Relaxed structures: R-3m RbLaS2(10-14) on Fm-3m LiH(100)

2 cells of RbLaS2(10-14) on 10 of LiH(100), with [20-2-1] along [01-2]; the film is strained by +3.9% and −1.7% in the plane and −0.2% along its normal. The learned potential PET-MAD placed the film on the substrate, for up to three pairs of terminations. DFT then relaxed up to 6 Å on each side of the interface, with the rest of the substrate held and the rest of the film rigid, and the same atoms of each slab alone.

The interface (90 H, 12 La, 90 Li, 12 Rb and 24 S atoms), relaxed in r2SCAN+rVV10:
228
Lattice="2.822 8.4661 0 -8.4661 2.822 0 0 0 48" pbc="T T F"
H -4.233 1.412 6.833
H -1.411 1.412 6.833
H -7.055 4.234 6.833
H -4.233 4.234 6.833
H -1.411 4.234 6.833
H 1.411 4.234 6.833
H -4.233 7.056 6.833
H -1.411 7.056 6.833
H 1.412 7.056 6.833
H -4.233 9.878 6.833
Li -5.645 2.821 6.896
Li -2.823 2.821 6.896
Li -0.001 2.821 6.896
Li -5.645 5.643 6.896
Li -2.823 5.643 6.896
Li -0.001 5.643 6.896
Li -5.645 8.465 6.896
Li -2.823 8.465 6.896
Li -0.001 8.465 6.896
Li 2.821 8.465 6.896
H 0.001 0.001 8.82
Li -4.235 1.412 8.816
Li -1.413 1.412 8.816
H -5.643 2.823 8.82
H -2.821 2.823 8.82
H 0.001 2.823 8.82
Li -7.057 4.234 8.816
Li -4.235 4.234 8.816
Li -1.413 4.234 8.816
Li 1.409 4.234 8.816
H -5.643 5.645 8.82
H -2.821 5.645 8.82
H 0.001 5.645 8.82
Li -4.235 7.056 8.816
Li -1.413 7.056 8.816
Li 1.409 7.056 8.816
H -5.643 8.467 8.82
H -2.821 8.467 8.82
H 0.001 8.467 8.82
Li -4.235 9.878 8.816
Li 0 0 10.798
H -4.233 1.411 10.798
H -1.411 1.411 10.798
Li -5.644 2.822 10.798
Li -2.822 2.822 10.798
Li 0 2.822 10.798
H -7.055 4.233 10.798
H -4.233 4.233 10.798
H -1.411 4.233 10.798
H 1.411 4.233 10.798
Li -5.644 5.644 10.798
Li -2.822 5.644 10.798
Li 0 5.644 10.798
H -4.233 7.055 10.798
H -1.411 7.055 10.798
H 1.411 7.055 10.798
Li -5.644 8.466 10.798
Li -2.822 8.466 10.798
Li 0 8.466 10.798
H -4.233 9.877 10.798
H 0 0 12.794
Li -4.233 1.411 12.794
Li -1.411 1.411 12.794
H -5.644 2.822 12.794
H -2.822 2.822 12.794
H 0 2.822 12.794
Li -7.055 4.233 12.794
Li -4.233 4.233 12.794
Li -1.411 4.233 12.794
Li 1.411 4.233 12.794
H -5.644 5.644 12.794
H -2.822 5.644 12.794
H 0 5.644 12.794
Li -4.233 7.055 12.794
Li -1.411 7.055 12.794
Li 1.411 7.055 12.794
H -5.644 8.466 12.794
H -2.822 8.466 12.794
H 0 8.466 12.794
Li -4.233 9.877 12.794
Li 0 0 14.789
H -4.233 1.411 14.789
H -1.411 1.411 14.789
Li -5.644 2.822 14.789
Li -2.822 2.822 14.789
Li 0 2.822 14.789
H -7.055 4.233 14.789
H -4.233 4.233 14.789
H -1.411 4.233 14.789
H 1.411 4.233 14.789
Li -5.644 5.644 14.789
Li -2.822 5.644 14.789
Li 0 5.644 14.789
H -4.233 7.055 14.789
H -1.411 7.055 14.789
H 1.411 7.055 14.789
Li -5.644 8.466 14.789
Li -2.822 8.466 14.789
Li 0 8.466 14.789
H -4.233 9.877 14.789
H 0 0 16.785
Li -4.233 1.411 16.785
Li -1.411 1.411 16.785
H -5.644 2.822 16.785
H -2.822 2.822 16.785
H 0 2.822 16.785
Li -7.055 4.233 16.785
Li -4.233 4.233 16.785
Li -1.411 4.233 16.785
Li 1.411 4.233 16.785
H -5.644 5.644 16.785
H -2.822 5.644 16.785
H 0 5.644 16.785
Li -4.233 7.055 16.785
Li -1.411 7.055 16.785
Li 1.411 7.055 16.785
H -5.644 8.466 16.785
H -2.822 8.466 16.785
H 0 8.466 16.785
Li -4.233 9.877 16.785
Li -0.004 0.004 18.772
H -1.405 1.403 18.774
Li -5.641 2.819 18.771
Li -2.816 2.815 18.783
Li -0.007 2.826 18.783
H -7.059 4.232 18.766
H -4.237 4.231 18.768
H -1.407 4.235 18.776
H 1.406 4.238 18.778
Li -5.644 5.649 18.779
Li -2.828 5.633 18.776
Li 0.002 5.633 18.775
H -4.236 7.057 18.771
H -1.41 7.051 18.769
H 1.411 7.056 18.777
Li -5.647 8.465 18.774
Li -2.83 8.466 18.773
Li 0.006 8.471 18.772
H -4.238 9.878 18.774
H -1.414 9.867 18.768
H -5.646 2.799 20.746
H -2.82 2.807 20.733
Li -7.072 4.215 20.725
H -5.64 5.676 20.729
Li -1.412 7.026 20.713
Li 1.457 7.061 20.743
H -2.866 8.467 20.746
Li -4.227 1.44 20.761
Li -1.422 1.407 20.818
H -0.024 2.827 20.769
Li -4.195 4.21 20.772
Li -1.438 4.185 20.802
Li 1.42 4.282 20.798
H -2.828 5.62 20.754
H 0.031 5.656 20.789
Li -4.273 7.078 20.776
H -5.654 8.496 20.779
H 0.03 8.456 20.752
Li -4.267 9.862 20.757
H -5.643 11.255 20.803
H -7 4.268 22.529
Li -5.679 5.63 22.601
H -1.424 7.044 22.557
Li -2.793 8.373 22.633
Li -0.1 8.458 22.619
Li 0.034 2.781 22.696
Li -5.614 2.881 22.661
Li -2.798 5.649 22.694
Li -0.058 5.695 22.73
H -1.482 9.812 22.708
H -4.268 4.262 22.786
H -4.234 7.007 22.847
H -1.416 1.348 22.91
H -1.393 4.248 22.87
H 1.372 4.218 22.852
Li -8.267 2.969 23.041
H -4.086 9.836 23.142
Li -2.894 2.736 23.22
H 1.276 7.183 23.243
Li -5.692 8.421 23.353
S -7.54 3.68 25.476
S -3.262 2.337 25.631
Rb -0.325 4.055 25.709
Rb -4.559 5.457 25.671
La 1.075 8.332 25.71
La -3.14 9.752 25.735
S -1.652 7.217 25.843
S -5.845 8.569 25.876
S 1.048 8.189 28.548
S -3.194 9.619 28.563
La -1.679 7.088 28.747
Rb -3.083 2.857 28.824
Rb -7.322 4.279 28.762
La -5.906 8.501 28.758
S -0.162 4.583 28.97
S -4.393 5.989 28.967
S -1.69 7.05 31.659
S -5.923 8.461 31.659
La -0.177 4.527 31.867
La -4.41 5.938 31.867
Rb 1.231 8.761 31.868
Rb -3.002 10.172 31.868
S -2.901 3.415 32.077
S -7.134 4.827 32.077
S -0.204 4.45 34.769
S -4.438 5.862 34.769
La -2.925 3.338 34.978
La -7.158 4.749 34.978
Rb -1.516 7.572 34.978
Rb -5.75 8.983 34.978
S -1.415 0.816 35.188
S -5.649 2.227 35.188
S -2.949 3.28 37.889
S -7.182 4.691 37.889
La -1.425 0.786 38.098
La -5.659 2.197 38.098
Rb -0.033 4.962 38.063
Rb -4.266 6.373 38.063
S -1.341 8.093 38.222
S -5.574 9.504 38.222
S -1.483 0.611 40.95
S -5.716 2.022 40.95
La -1.403 7.913 40.988
La -5.636 9.324 40.988
Rb -2.778 3.776 41.292
Rb -7.011 5.188 41.292
S 0.164 5.547 41.307
S -4.069 6.958 41.307

The strained slab of R-3m RbLaS2(10-14) alone (12 La, 12 Rb and 24 S atoms), relaxed in r2SCAN+rVV10:
48
Lattice="2.822 8.4661 0 -8.4661 2.822 0 0 0 28.8" pbc="T T F"
S -3.294 2.271 6.517
S -7.527 3.682 6.516
Rb -0.35 4.046 6.51
Rb -4.585 5.456 6.511
La 1.085 8.358 6.812
La -3.148 9.769 6.811
S -1.648 7.207 6.853
S -5.881 8.618 6.853
S 1.026 8.174 9.586
S -3.208 9.585 9.585
La -1.706 7.031 9.722
La -5.939 8.443 9.722
Rb -3.103 2.844 9.765
Rb -7.334 4.259 9.764
S -0.185 4.539 9.931
S -4.419 5.95 9.931
S -1.715 7 12.636
S -5.948 8.411 12.636
La -0.203 4.477 12.844
La -4.436 5.888 12.844
Rb 1.206 8.711 12.845
Rb -3.027 10.122 12.845
S -2.926 3.365 13.054
S -7.159 4.776 13.054
S -0.23 4.4 15.746
S -4.463 5.811 15.746
La -2.951 3.288 15.955
La -7.184 4.699 15.955
Rb -1.542 7.522 15.955
Rb -5.775 8.933 15.955
S -1.441 0.766 16.165
S -5.674 2.177 16.165
S -2.974 3.23 18.866
S -7.207 4.641 18.866
Rb -0.059 4.912 19.04
Rb -4.292 6.323 19.04
La -1.451 0.736 19.075
La -5.684 2.147 19.075
S -1.367 8.043 19.198
S -5.6 9.454 19.198
S -1.508 0.561 21.927
S -5.741 1.972 21.927
La -1.429 7.862 21.965
La -5.662 9.274 21.965
Rb -2.804 3.726 22.269
Rb -7.037 5.137 22.269
S 0.138 5.497 22.284
S -4.095 6.908 22.284
